Relaxed structures from a DFT study of Al on Hf's site in a stack of amorphous HfO2 between TiN(001) electrodes with 5.2 more O per nm²

They can include metastable forms and reference structures, such as a clean host or a free molecule. Learned potentials proposed many of the starting structures, and made any amorphous part.

A periodic cell (AlHf52N65O118Ti65), relaxed in r2SCAN:
301
Lattice="10.79 0 0 0 10.79 0 0.7237 -0.3621 28.615" pbc="T T T"
Ti 10.071 3.131 0.042
N 2.088 10.212 0.019
Ti 4.333 10.671 0.026
N 3.885 1.91 0.125
N 9.672 5.209 0.083
N 2.994 6.067 0.107
N 7.195 6.879 0.122
Ti 2.473 8.163 0.057
N 8.844 9.367 0.114
N 6.336 0.255 0.203
N 10.453 1.086 0.218
N 7.977 2.725 0.222
N 1.351 3.541 0.191
N 5.534 4.403 0.178
N 0.508 7.713 0.152
N 4.754 8.574 0.167
Ti 6.378 0.267 2.236
N 8.411 0.653 2.217
Ti 10.445 1.033 2.233
N 1.769 1.483 2.178
Ti 3.891 1.91 2.225
N 5.93 2.314 2.217
Ti 7.968 2.715 2.234
N 10.068 3.145 2.198
Ti 1.369 3.539 2.248
N 3.44 3.977 2.173
Ti 5.527 4.375 2.228
N 7.596 4.807 2.192
Ti 9.657 5.237 2.245
N 0.939 5.634 2.187
Ti 3.008 6.048 2.22
N 5.102 6.475 2.186
Ti 7.203 6.886 2.236
N 9.241 7.297 2.18
Ti 0.476 7.742 2.216
N 2.593 8.142 2.16
Ti 4.713 8.557 2.203
N 6.772 8.963 2.194
Ti 8.855 9.379 2.218
N 0.099 9.792 2.231
Ti 2.12 10.215 2.207
N 4.257 10.621 2.174
Ti 1.768 1.476 4.306
N 3.85 1.897 4.337
Ti 10.072 3.139 4.319
Ti 3.438 3.962 4.308
N 5.511 4.38 4.331
Ti 7.592 4.795 4.336
N 9.661 5.223 4.334
Ti 0.943 5.633 4.315
N 3.019 6.047 4.312
Ti 5.09 6.464 4.335
N 7.174 6.881 4.318
Ti 9.247 7.306 4.339
N 0.525 7.717 4.325
Ti 2.605 8.138 4.309
N 4.676 8.546 4.319
Ti 6.752 8.967 4.347
N 8.829 9.377 4.341
N 2.183 10.206 4.322
Ti 4.254 10.622 4.297
N 6.34 0.242 4.356
Ti 8.416 0.66 4.369
N 10.485 1.07 4.357
Ti 5.931 2.303 4.36
N 7.998 2.726 4.355
N 1.36 3.558 4.352
Ti 10.894 9.801 4.358
Ti 5.514 4.329 6.429
Ti 9.683 5.213 6.437
Ti 2.989 6.012 6.411
N 5.09 6.451 6.441
Ti 7.189 6.879 6.411
Ti 0.525 7.729 6.433
Ti 4.668 8.577 6.423
N 4.26 10.615 6.445
Ti 6.313 0.246 6.479
N 8.415 0.658 6.504
Ti 10.509 1.088 6.484
N 1.773 1.487 6.464
Ti 3.826 1.884 6.477
N 5.925 2.296 6.493
Ti 8.026 2.716 6.47
N 10.084 3.148 6.471
Ti 1.366 3.535 6.458
N 3.435 3.957 6.463
N 7.595 4.798 6.472
N 0.943 5.631 6.466
N 9.245 7.307 6.47
N 2.603 8.13 6.467
N 6.74 8.958 6.508
Ti 8.807 9.397 6.461
N 10.905 9.798 6.484
Ti 2.205 10.232 6.451
N 2.996 6.01 8.445
N 7.159 6.871 8.445
N 10.527 1.096 8.525
N 3.812 1.888 8.512
N 8.006 2.737 8.519
N 5.553 4.333 8.495
N 9.664 5.261 8.511
Ti 5.095 6.392 8.519
N 0.543 7.736 8.474
N 4.652 8.527 8.525
N 2.21 10.209 8.518
N 6.328 0.22 8.58
N 1.384 3.555 8.57
N 8.795 9.385 8.55
Ti 7.626 4.824 8.722
Ti 9.217 7.346 8.719
Ti 2.638 8.129 8.674
Ti 6.662 8.914 8.735
Ti 8.442 0.66 8.844
Ti 5.954 2.295 8.803
Ti 0.973 5.67 8.757
Ti 10.94 9.78 8.768
Ti 10.086 3.18 8.916
Ti 3.403 3.931 8.878
Ti 4.231 -0.103 9.024
Ti 1.737 1.473 8.975
O 5.02 6.048 10.339
O 9.141 7.378 10.523
O 2.795 7.92 10.537
O 11.045 9.859 10.513
O 8.65 0.826 10.578
O 5.749 2.406 10.572
O 10.018 3.519 10.598
O 3.66 3.748 10.646
O 7.634 4.907 10.58
O 0.876 5.89 10.559
O 6.386 8.521 10.64
O 4.146 0.187 10.726
O 1.772 1.378 10.787
Hf 5.777 4.349 11.331
Hf 4.632 7.635 11.539
Hf 9.712 5.419 11.556
Al 1.561 7.236 11.752
Hf 8.037 8.588 11.909
Hf 3.622 1.927 11.997
Hf 0.787 -0.11 12.247
O 7.22 10.483 12.345
Hf 8.381 1.362 12.5
O 7.24 2.949 12.568
O 5.616 6.153 12.678
O 2.991 6.609 12.696
O 10.928 6.733 12.66
O 1.685 8.895 12.664
O 8.393 6.619 12.81
O 9.715 9.289 12.824
O 10.394 1.421 13.023
O 4.803 3.669 13.02
O 2.37 3.34 13.075
O 10.05 4.3 13.134
O 4.555 8.903 13.073
O 2.454 0.69 13.185
O 4.893 1.175 13.589
O 7.083 8.376 13.732
Hf 0.569 3.191 14.045
Hf 3.343 5.061 13.95
Hf 6.08 10.148 14.035
Hf 9.788 7.601 14.103
Hf 2.85 8.635 14.321
Hf 6.232 2.852 14.431
Hf 6.726 6.356 14.379
O 7.471 1.111 14.473
O 7.425 4.5 14.672
O 1.579 4.887 14.97
O 0.815 7.815 15.028
Hf 3.278 0.965 15.196
O 4.954 5.19 15.201
O 4.373 9.916 15.258
O 1.856 10.094 15.321
O 3.207 6.926 15.393
O 8.634 6.506 15.51
O 1.671 2.108 15.58
O 9.257 8.933 15.559
O 10.097 3.257 15.748
O 10.094 0.632 15.896
O 4.731 2.416 15.879
O 6.82 9.96 16.02
O 6.218 7.312 16.148
Hf 8.718 4.537 16.334
O 7.347 2.749 16.427
Hf 10.988 9.529 16.39
Hf 8.19 0.754 16.534
Hf 1.353 6.405 16.493
Hf 4.575 6.395 17.026
Hf 7.884 8.247 17.047
Hf 11.139 2.009 17.131
O 3.516 0.457 17.213
O 10.517 5.406 17.154
Hf 5.061 9.849 17.311
O 3.979 8.256 17.547
O 0.476 7.9 17.575
Hf 5.661 2.776 17.688
O 8.962 9.919 17.804
O 0.764 0.076 17.893
O 6.455 0.818 17.917
O 5.753 4.782 17.855
O 2.737 5.826 17.853
O 9.332 1.723 18.127
O 8.403 4.363 18.317
O 8.205 6.73 18.293
O 6.468 8.856 18.478
O 1.727 2.252 18.608
Hf 9.992 5.957 19.046
Hf 2.631 0.445 19.053
O 4.522 2.054 19.238
O 4.928 6.536 19.347
O 10.683 3.978 19.434
O 4.54 10.245 19.436
Hf 10.06 10.518 19.459
O 6.807 2.891 19.645
Hf 6.89 5.518 19.575
Hf 8.883 2.907 19.843
O 9.68 8.392 19.913
Hf 6.279 0.7 19.987
Hf 2.938 6.141 19.992
O 0.939 6.561 20.017
O 1.308 9.924 20.006
O 2.959 4.14 20.131
O 8.307 0.722 20.347
Hf 5.269 8.388 20.282
O 10.587 1.55 20.482
Hf 1.275 3.004 20.583
O 8.701 5.13 20.605
O 7.152 7.326 20.594
O 3.08 8.04 20.784
O 2.649 1.376 20.863
Hf 4.475 3.081 21.015
Hf 0.782 8.334 21.092
O 5.674 4.701 21.321
O 6.441 9.803 21.262
O 10.14 9.935 21.596
O 5.527 1.475 21.748
Hf 8.5 8.472 21.651
O 8.911 2.936 21.96
O 0.605 4.328 22.036
O 3.006 5.931 22.132
O 9.921 7.172 22.168
O 5.242 7.453 22.172
Hf 9.57 1.01 22.364
O 3.893 10.018 22.414
O 3.061 3.019 22.561
Hf 9.456 5.014 22.641
Hf 2.732 0.84 22.862
O 0.7 1.424 23.003
O 1.421 8.397 23.031
O 8.134 10.352 22.977
Hf 3.483 7.873 23.071
Hf 5.821 -0.118 23.155
Hf 5.895 5.64 23.16
O 7.755 6.041 23.172
Hf 2.031 4.746 23.456
O 4.235 1.17 24.214
O 10.907 5.749 24.186
O 6.437 3.821 24.252
O 6.811 1.192 24.398
O 9.301 3.912 24.406
O 3.951 4.526 24.408
O 9.441 1.208 24.536
O 6.558 9.243 24.464
O 1.871 -0.021 24.565
O 2.421 6.622 24.61
O 4.975 6.816 24.573
O 9.636 8.838 24.593
Hf 11.218 7.726 24.737
O 4.013 9.085 24.69
O 1.229 3.368 24.844
Hf 4.898 2.842 25.091
Hf 8.309 10.188 25.124
Hf 11.409 1.48 25.206
Hf 7.937 2.656 25.248
Hf 10.508 4.627 25.947
Hf 5.576 8.282 25.951
Hf 3.674 5.783 26.068
Hf 2.944 9.941 26.104
O 1.219 8.84 26.348
O 6.245 2.552 26.571
O 10.174 6.673 26.566
O 10.215 -0.207 26.733
O 8.068 0.992 26.742
O 2.251 1.057 26.745
O 8.491 4.226 26.732
O 7.504 8.81 26.725
O 10.633 2.681 26.794
O 4.034 3.777 26.757
O 1.696 5.249 26.754
O 5.684 6.255 26.797
O 3.587 7.806 26.818
O 4.938 10.154 26.791
Ti 11.34 9.554 28.033
Ti 9.119 0.391 28.219
Ti 6.722 1.91 28.231
Ti 10.005 6.878 28.371
Ti 8.285 4.434 28.521
Ti 7.531 8.61 28.545
Ti 2.445 1.147 28.583
Ti 4.18 3.576 28.595
Ti 1.676 5.236 28.591
Ti 5.878 6.115 28.59

A periodic cell (AlHf52N65O118Ti65), relaxed in r2SCAN:
301
Lattice="10.79 0 0 0 10.79 0 0.7237 -0.3621 28.615" pbc="T T T"
Ti 10.074 3.154 0.04
N 2.098 10.235 0.014
Ti 4.336 10.692 0.018
N 3.889 1.931 0.122
N 9.671 5.23 0.074
N 2.996 6.09 0.102
N 7.198 6.904 0.118
N 0.511 7.738 0.148
Ti 2.479 8.189 0.051
N 8.849 9.392 0.109
N 6.339 0.28 0.199
N 10.459 1.11 0.213
N 7.98 2.75 0.218
N 1.353 3.564 0.187
N 5.536 4.422 0.172
N 4.757 8.598 0.166
Ti 6.379 0.299 2.232
N 8.413 0.684 2.209
Ti 10.448 1.063 2.225
N 1.771 1.512 2.172
Ti 3.893 1.937 2.222
N 5.931 2.344 2.212
Ti 7.97 2.745 2.224
N 10.068 3.174 2.193
Ti 1.371 3.566 2.241
N 3.442 4.006 2.168
Ti 5.53 4.405 2.226
N 7.596 4.837 2.188
Ti 9.654 5.265 2.24
N 0.94 5.663 2.182
Ti 3.011 6.077 2.216
N 5.104 6.503 2.182
Ti 7.204 6.915 2.228
N 9.242 7.326 2.175
Ti 0.479 7.773 2.208
N 2.595 8.17 2.154
Ti 4.714 8.587 2.204
N 6.775 8.993 2.19
Ti 8.858 9.409 2.212
N 0.102 9.822 2.222
Ti 2.123 10.245 2.204
N 4.259 10.65 2.173
N 6.342 0.28 4.345
N 10.485 1.107 4.348
Ti 1.771 1.517 4.301
N 3.852 1.934 4.33
Ti 10.07 3.178 4.312
N 1.361 3.595 4.342
Ti 3.439 4.001 4.302
N 5.511 4.419 4.337
Ti 7.593 4.83 4.331
N 9.66 5.258 4.329
Ti 0.94 5.666 4.308
N 3.02 6.083 4.308
Ti 5.094 6.504 4.322
N 7.175 6.916 4.317
Ti 9.247 7.335 4.331
N 0.522 7.751 4.314
Ti 2.605 8.168 4.308
N 4.678 8.579 4.318
Ti 6.756 9.002 4.346
N 8.831 9.413 4.329
Ti 10.891 9.837 4.346
N 2.182 10.241 4.308
Ti 4.26 10.653 4.303
Ti 8.413 0.702 4.359
Ti 5.932 2.344 4.351
N 7.997 2.765 4.352
Ti 1.364 3.578 6.445
Ti 5.513 4.395 6.43
Ti 9.673 5.249 6.432
Ti 3.005 6.043 6.405
N 5.093 6.495 6.448
Ti 7.187 6.909 6.421
Ti 0.513 7.764 6.413
Ti 4.673 8.589 6.416
Ti 8.831 9.439 6.437
Ti 2.179 10.275 6.424
Ti 6.328 0.306 6.456
N 8.415 0.706 6.49
Ti 10.494 1.133 6.476
N 1.774 1.532 6.453
Ti 3.841 1.946 6.457
N 5.922 2.351 6.485
Ti 8.005 2.766 6.48
N 10.078 3.191 6.463
N 3.438 4.002 6.459
N 7.589 4.84 6.474
N 0.94 5.67 6.455
N 9.245 7.344 6.463
N 2.597 8.163 6.451
N 6.749 9.001 6.493
N 10.9 9.841 6.475
N 4.261 10.65 6.456
N 3.002 6.047 8.442
N 7.177 6.915 8.438
N 6.335 0.277 8.542
N 10.515 1.15 8.514
N 3.838 1.922 8.489
N 7.989 2.79 8.519
N 1.377 3.61 8.538
N 9.66 5.294 8.515
N 0.523 7.785 8.472
N 4.654 8.558 8.538
N 8.816 9.44 8.542
N 2.184 10.243 8.472
N 5.537 4.415 8.579
Ti 5.1 6.464 8.621
Ti 2.54 8.148 8.598
Ti 7.61 4.854 8.749
Ti 0.962 5.674 8.747
Ti 9.247 7.378 8.731
Ti 6.773 8.998 8.653
Ti 8.419 0.737 8.841
Ti 10.925 9.877 8.801
Ti 4.239 10.638 8.811
Ti 1.804 1.545 8.895
Ti 5.877 2.311 8.891
Ti 10.088 3.208 8.904
Ti 3.412 4.033 8.882
O 5.051 6.444 10.44
O 0.883 5.851 10.546
O 9.16 7.397 10.537
O 2.645 7.954 10.458
O 6.571 8.726 10.546
O 8.556 0.922 10.572
O 2.053 1.581 10.635
O 5.544 2.374 10.628
O 10.009 3.52 10.594
O 7.606 4.942 10.591
O 11.041 10.068 10.564
O 4.229 10.404 10.571
O 3.666 4.012 10.65
Hf 4.562 8.42 11.076
Hf 5.699 4.512 11.37
Hf 9.702 5.406 11.546
Al 1.597 7.157 11.756
Hf 8.066 8.577 11.962
Hf 3.523 2.08 12.057
Hf 0.657 10.532 12.432
O 7.299 10.486 12.405
Hf 8.322 1.454 12.506
O 7.131 3.009 12.562
O 10.922 6.699 12.627
O 1.705 8.836 12.64
O 5.661 5.877 12.811
O 2.926 6.625 12.836
O 8.399 6.605 12.832
O 9.769 9.229 12.895
O 10.316 1.43 13.046
O 2.274 3.417 13.008
O 4.688 3.599 13.034
O 4.566 8.908 12.965
O 2.344 0.757 13.123
O 10.009 4.287 13.14
O 4.813 1.108 13.585
O 7.033 8.352 13.724
Hf 3.346 5.057 13.985
Hf 6.091 10.166 14.047
Hf 0.531 3.175 14.052
Hf 9.84 7.478 14.152
Hf 2.911 8.465 14.249
Hf 6.144 2.923 14.449
Hf 6.765 6.313 14.372
O 7.407 1.161 14.485
O 7.464 4.452 14.726
O 1.571 4.838 15.014
O 0.87 7.706 15.021
Hf 3.254 0.852 15.155
O 4.374 9.784 15.232
O 1.835 10.01 15.166
O 4.972 5.002 15.273
O 3.275 6.824 15.434
O 1.676 2.048 15.546
O 8.677 6.442 15.537
O 9.299 8.851 15.563
O 10.103 3.232 15.776
O 10.083 0.587 15.878
O 4.726 2.288 15.901
O 6.836 9.93 16.006
O 6.235 7.244 16.163
Hf 8.719 4.496 16.389
Hf 11.029 9.487 16.355
Hf 8.181 0.745 16.533
O 7.35 2.73 16.491
Hf 1.384 6.344 16.543
Hf 11.156 1.958 17.112
Hf 4.615 6.306 17.058
Hf 7.899 8.207 17.057
O 3.479 0.341 17.184
O 10.53 5.385 17.213
Hf 5.057 9.775 17.299
O 0.571 7.907 17.561
O 4.01 8.174 17.584
Hf 5.649 2.713 17.689
O 8.96 9.887 17.792
O 0.781 0.033 17.863
O 6.448 0.762 17.916
O 5.764 4.715 17.91
O 2.769 5.749 17.888
O 9.353 1.682 18.129
O 8.214 6.683 18.297
O 8.402 4.32 18.374
O 6.483 8.818 18.48
O 1.722 2.219 18.605
Hf 2.647 0.416 19.048
Hf 9.982 5.908 19.099
O 4.504 1.989 19.235
O 4.942 6.483 19.373
O 4.544 10.197 19.43
Hf 10.072 10.481 19.434
O 10.672 3.94 19.474
Hf 6.889 5.472 19.61
O 6.793 2.81 19.677
Hf 8.876 2.847 19.858
O 9.699 8.356 19.894
Hf 6.284 0.646 19.986
Hf 2.947 6.096 20.008
O 0.948 6.523 20.024
O 1.326 9.898 19.99
O 2.96 4.094 20.171
O 8.316 0.661 20.337
Hf 5.273 8.347 20.272
O 10.59 1.503 20.48
Hf 1.265 2.965 20.592
O 8.693 5.088 20.645
O 7.164 7.292 20.6
O 3.083 8.006 20.784
O 2.655 1.357 20.874
Hf 4.49 3.026 21.018
Hf 0.8 8.312 21.08
O 5.68 4.658 21.33
O 6.443 9.754 21.269
Hf 8.51 8.461 21.634
O 10.165 9.898 21.581
O 5.524 1.415 21.757
O 8.92 2.884 21.97
O 0.622 4.293 22.056
O 3.021 5.906 22.146
O 9.907 7.139 22.16
O 5.244 7.419 22.17
Hf 9.591 0.968 22.361
O 3.888 9.989 22.411
O 3.131 2.979 22.619
Hf 9.459 4.992 22.654
Hf 2.75 0.823 22.87
O 0.719 1.42 22.996
O 1.424 8.372 23.024
O 8.159 10.312 22.962
Hf 3.49 7.859 23.07
Hf 5.822 -0.166 23.161
Hf 5.881 5.613 23.166
O 7.747 5.978 23.202
Hf 2.04 4.734 23.469
O 6.419 3.761 24.23
O 10.913 5.741 24.192
O 4.253 1.116 24.251
O 6.851 1.118 24.401
O 9.312 3.886 24.414
O 3.962 4.542 24.42
O 6.589 9.193 24.449
O 9.456 1.19 24.529
O 1.867 -0.033 24.563
O 2.427 6.623 24.616
O 4.98 6.812 24.578
O 9.66 8.839 24.598
Hf 11.232 7.723 24.745
O 4.038 9.087 24.684
O 1.245 3.362 24.855
Hf 4.861 2.832 25.087
Hf 8.317 10.182 25.117
Hf 11.413 1.477 25.203
Hf 7.925 2.634 25.23
Hf 10.505 4.626 25.949
Hf 5.591 8.281 25.948
Hf 3.681 5.795 26.076
Hf 2.963 9.953 26.093
O 1.233 8.852 26.351
O 6.228 2.535 26.55
O 10.174 6.682 26.563
O 10.228 -0.193 26.732
O 8.081 1.011 26.743
O 2.267 1.07 26.736
O 8.482 4.229 26.722
O 7.513 8.831 26.727
O 10.639 2.685 26.794
O 4.031 3.787 26.759
O 1.695 5.263 26.753
O 5.694 6.268 26.801
O 3.596 7.822 26.816
O 4.955 10.163 26.787
Ti 11.352 9.569 28.029
Ti 9.131 0.411 28.215
Ti 6.726 1.927 28.219
Ti 10.003 6.899 28.364
Ti 8.283 4.452 28.506
Ti 7.535 8.638 28.547
Ti 2.45 1.171 28.573
Ti 4.184 3.597 28.596
Ti 1.677 5.26 28.587
Ti 5.88 6.14 28.596

A periodic cell (Hf53N65O118Ti65), relaxed in r2SCAN:
301
Lattice="10.79 0 0 0 10.79 0 0.7237 -0.3621 28.615" pbc="T T T"
Ti 10.051 3.118 0.043
N 2.07 10.201 0.022
Ti 4.312 10.659 0.029
N 3.862 1.901 0.13
N 9.65 5.198 0.084
N 2.976 6.058 0.112
N 7.174 6.868 0.127
Ti 2.458 8.151 0.057
N 8.823 9.352 0.125
N 6.315 0.245 0.205
N 10.433 1.076 0.222
N 7.956 2.716 0.223
N 1.33 3.53 0.195
N 5.512 4.39 0.182
N 0.487 7.702 0.16
N 4.732 8.563 0.169
Ti 6.354 0.259 2.237
N 8.386 0.643 2.216
Ti 10.419 1.022 2.236
N 1.745 1.473 2.184
Ti 3.868 1.898 2.229
N 5.905 2.304 2.217
Ti 7.943 2.707 2.231
N 10.042 3.135 2.198
N 3.416 3.967 2.177
Ti 5.504 4.365 2.229
N 7.57 4.796 2.196
Ti 9.63 5.226 2.244
N 0.915 5.624 2.188
Ti 2.985 6.04 2.221
N 5.079 6.464 2.187
Ti 7.178 6.874 2.235
N 9.216 7.286 2.19
Ti 0.453 7.733 2.217
N 2.567 8.132 2.159
Ti 4.685 8.547 2.206
N 6.749 8.953 2.194
Ti 8.831 9.367 2.219
N 0.074 9.782 2.238
Ti 2.095 10.206 2.208
N 4.232 10.612 2.175
Ti 1.344 3.529 2.252
Ti 1.747 1.475 4.317
N 3.825 1.889 4.34
Ti 10.04 3.128 4.319
N 1.333 3.549 4.348
Ti 3.414 3.956 4.312
N 5.484 4.373 4.341
Ti 7.562 4.784 4.339
N 9.631 5.211 4.329
Ti 0.909 5.619 4.314
N 2.99 6.037 4.309
Ti 5.068 6.456 4.331
N 7.145 6.872 4.319
N 0.493 7.705 4.323
Ti 2.577 8.125 4.311
N 4.65 8.535 4.313
Ti 6.724 8.957 4.342
N 8.799 9.368 4.335
N 2.156 10.197 4.308
Ti 4.234 10.61 4.299
N 6.312 0.234 4.354
Ti 8.381 0.654 4.369
N 10.456 1.063 4.353
Ti 5.902 2.298 4.358
N 7.967 2.717 4.356
Ti 9.216 7.29 4.352
Ti 10.861 9.792 4.369
Ti 1.339 3.536 6.438
Ti 5.484 4.335 6.438
Ti 9.64 5.18 6.434
Ti 2.972 5.994 6.397
N 5.063 6.442 6.446
Ti 7.153 6.867 6.413
Ti 0.482 7.707 6.419
N 2.565 8.114 6.438
Ti 4.65 8.549 6.406
Ti 8.771 9.392 6.443
Ti 2.173 10.23 6.422
Ti 6.283 0.248 6.472
N 8.379 0.653 6.502
Ti 10.463 1.094 6.46
N 1.75 1.486 6.484
Ti 3.825 1.891 6.468
N 5.891 2.297 6.501
Ti 7.964 2.705 6.482
N 10.047 3.135 6.47
N 3.41 3.951 6.475
N 7.554 4.787 6.48
N 0.908 5.619 6.462
N 9.212 7.296 6.485
N 6.712 8.951 6.497
N 10.869 9.792 6.49
N 4.234 10.603 6.45
N 2.962 6.001 8.439
N 10.502 1.089 8.526
N 3.811 1.872 8.526
N 7.945 2.732 8.524
N 9.609 5.216 8.477
N 7.15 6.865 8.454
N 0.49 7.733 8.51
N 4.616 8.489 8.501
N 8.766 9.374 8.545
N 2.162 10.205 8.456
N 6.291 0.218 8.576
N 1.35 3.548 8.56
N 5.513 4.358 8.584
Ti 5.065 6.427 8.566
Ti 2.547 8.083 8.553
Ti 7.593 4.797 8.707
Ti 0.911 5.597 8.731
Ti 9.187 7.327 8.655
Ti 6.699 8.92 8.73
Ti 10.895 9.846 8.662
Ti 8.37 0.657 8.818
Ti 1.79 1.504 8.819
Ti 5.844 2.262 8.917
Ti 10.045 3.131 8.897
Ti 3.385 3.993 8.869
Ti 4.204 10.542 8.9
O 4.959 6.343 10.408
O 2.52 7.974 10.415
O 8.57 0.843 10.537
O 0.632 5.791 10.493
O 11.05 9.83 10.515
O 9.935 3.402 10.602
O 7.61 4.934 10.587
O 9.319 7.371 10.563
O 6.447 8.584 10.577
O 4.143 10.198 10.603
O 2.016 1.457 10.696
O 5.532 2.373 10.683
O 3.653 3.972 10.654
Hf 5.716 4.598 11.323
Hf 0.616 7.864 11.304
Hf 4.366 8.148 11.292
Hf 9.632 5.231 11.633
Hf 7.966 8.441 11.951
Hf 1.049 0.234 12.063
Hf 3.7 2.252 12.078
O 7.407 10.399 12.412
Hf 8.456 1.367 12.472
O 7.298 2.938 12.567
O 1.667 9.171 12.618
O 5.654 6.044 12.74
O 10.946 6.553 12.732
O 9.793 8.898 12.662
O 8.365 6.5 12.849
O 3.164 6.977 12.799
O 10.446 1.338 12.92
O 2.411 3.598 13.012
O 4.844 3.723 13.047
O 4.631 9.081 13.017
O 2.551 0.966 13.189
O 10.027 4.136 13.188
O 4.987 1.211 13.601
O 7.076 8.33 13.785
Hf 3.447 5.332 13.88
Hf 6.162 10.174 14.052
Hf 0.753 3.405 14.19
Hf 9.806 7.491 14.162
Hf 2.915 8.644 14.214
Hf 6.327 2.835 14.41
Hf 6.708 6.343 14.426
O 7.55 1.116 14.471
O 7.449 4.503 14.746
O 1.652 5.053 14.961
O 0.859 7.858 14.964
Hf 3.373 0.98 15.211
O 4.961 5.298 15.235
O 1.94 10.173 15.224
O 4.444 9.901 15.271
O 3.261 7.061 15.473
O 9.317 8.938 15.515
O 1.768 2.177 15.601
O 8.617 6.517 15.577
O 10.149 0.724 15.866
O 4.819 2.439 15.885
O 10.232 3.395 15.86
O 6.895 9.969 16.028
O 6.242 7.37 16.213
Hf 11.073 9.629 16.265
Hf 8.747 4.571 16.395
Hf 8.254 0.76 16.538
O 7.44 2.739 16.453
Hf 1.424 6.557 16.558
Hf 4.628 6.421 17.077
Hf 7.947 8.249 17.062
O 3.594 0.462 17.215
Hf 11.207 2.053 17.169
O 10.543 5.597 17.203
Hf 5.132 9.843 17.315
O 0.729 8.134 17.529
Hf 5.727 2.774 17.687
O 4.068 8.266 17.716
O 5.83 4.785 17.846
O 9.032 9.932 17.766
O 0.834 0.113 17.852
O 6.5 0.814 17.916
O 2.788 5.836 17.874
O 9.405 1.704 18.151
O 8.222 6.703 18.312
O 8.469 4.342 18.36
O 6.56 8.893 18.514
O 1.79 2.26 18.641
Hf 2.686 0.442 19.042
Hf 9.997 5.913 19.125
O 4.568 2.067 19.233
O 10.73 3.955 19.444
O 4.974 6.489 19.382
Hf 10.127 10.516 19.418
O 4.594 10.264 19.451
Hf 6.914 5.493 19.598
O 6.861 2.87 19.652
Hf 8.927 2.874 19.869
O 9.728 8.388 19.871
Hf 6.326 0.686 19.983
Hf 2.968 6.126 19.999
O 0.971 6.565 19.988
O 1.353 9.927 19.982
O 2.987 4.131 20.146
O 8.356 0.686 20.345
Hf 5.295 8.379 20.25
O 10.633 1.531 20.492
Hf 1.32 2.978 20.628
O 8.708 5.08 20.646
O 7.185 7.306 20.603
O 3.101 8.034 20.783
O 2.708 1.353 20.869
Hf 4.499 3.055 21.019
Hf 0.824 8.337 21.069
O 5.696 4.67 21.337
O 6.468 9.779 21.264
Hf 8.534 8.482 21.613
O 10.192 9.915 21.579
O 5.568 1.458 21.747
O 8.94 2.894 21.98
O 0.611 4.328 22.04
O 3.013 5.927 22.139
O 9.922 7.149 22.131
O 5.257 7.432 22.16
Hf 9.604 0.975 22.363
O 3.92 10.001 22.424
O 3.044 3.013 22.551
Hf 9.459 4.993 22.664
Hf 2.757 0.821 22.869
O 0.731 1.426 22.999
O 1.433 8.382 23.021
O 8.169 10.315 22.966
Hf 5.853 -0.138 23.136
Hf 3.504 7.864 23.064
Hf 5.901 5.629 23.163
O 7.764 6.002 23.206
Hf 2.034 4.744 23.458
O 4.259 1.172 24.205
O 10.898 5.743 24.194
O 6.439 3.787 24.259
O 6.857 1.143 24.396
O 9.314 3.88 24.42
O 3.957 4.52 24.407
O 9.468 1.178 24.538
O 6.56 9.226 24.463
O 1.878 -0.03 24.567
O 2.42 6.609 24.612
O 4.974 6.809 24.571
O 9.645 8.819 24.594
Hf 11.229 7.72 24.73
O 3.999 9.069 24.702
O 1.241 3.37 24.853
Hf 4.889 2.841 25.102
Hf 8.316 10.17 25.126
Hf 11.423 1.485 25.2
Hf 7.941 2.626 25.251
Hf 5.57 8.274 25.947
Hf 10.501 4.62 25.956
Hf 3.665 5.776 26.07
Hf 2.934 9.925 26.113
O 1.21 8.826 26.353
O 6.237 2.524 26.57
O 10.157 6.664 26.572
O 10.196 -0.243 26.748
O 2.241 1.048 26.748
O 8.069 0.975 26.745
O 8.476 4.218 26.732
O 7.494 8.799 26.73
O 10.623 2.669 26.793
O 4.02 3.771 26.763
O 1.683 5.246 26.76
O 5.671 6.245 26.799
O 3.575 7.792 26.823
O 4.926 10.144 26.795
Ti 11.321 9.539 28.038
Ti 9.102 0.372 28.228
Ti 6.704 1.897 28.239
Ti 9.982 6.868 28.369
Ti 8.264 4.423 28.515
Ti 2.426 1.139 28.585
Ti 4.159 3.564 28.6
Ti 1.656 5.228 28.597
Ti 5.855 6.106 28.594
Ti 7.508 8.6 28.55
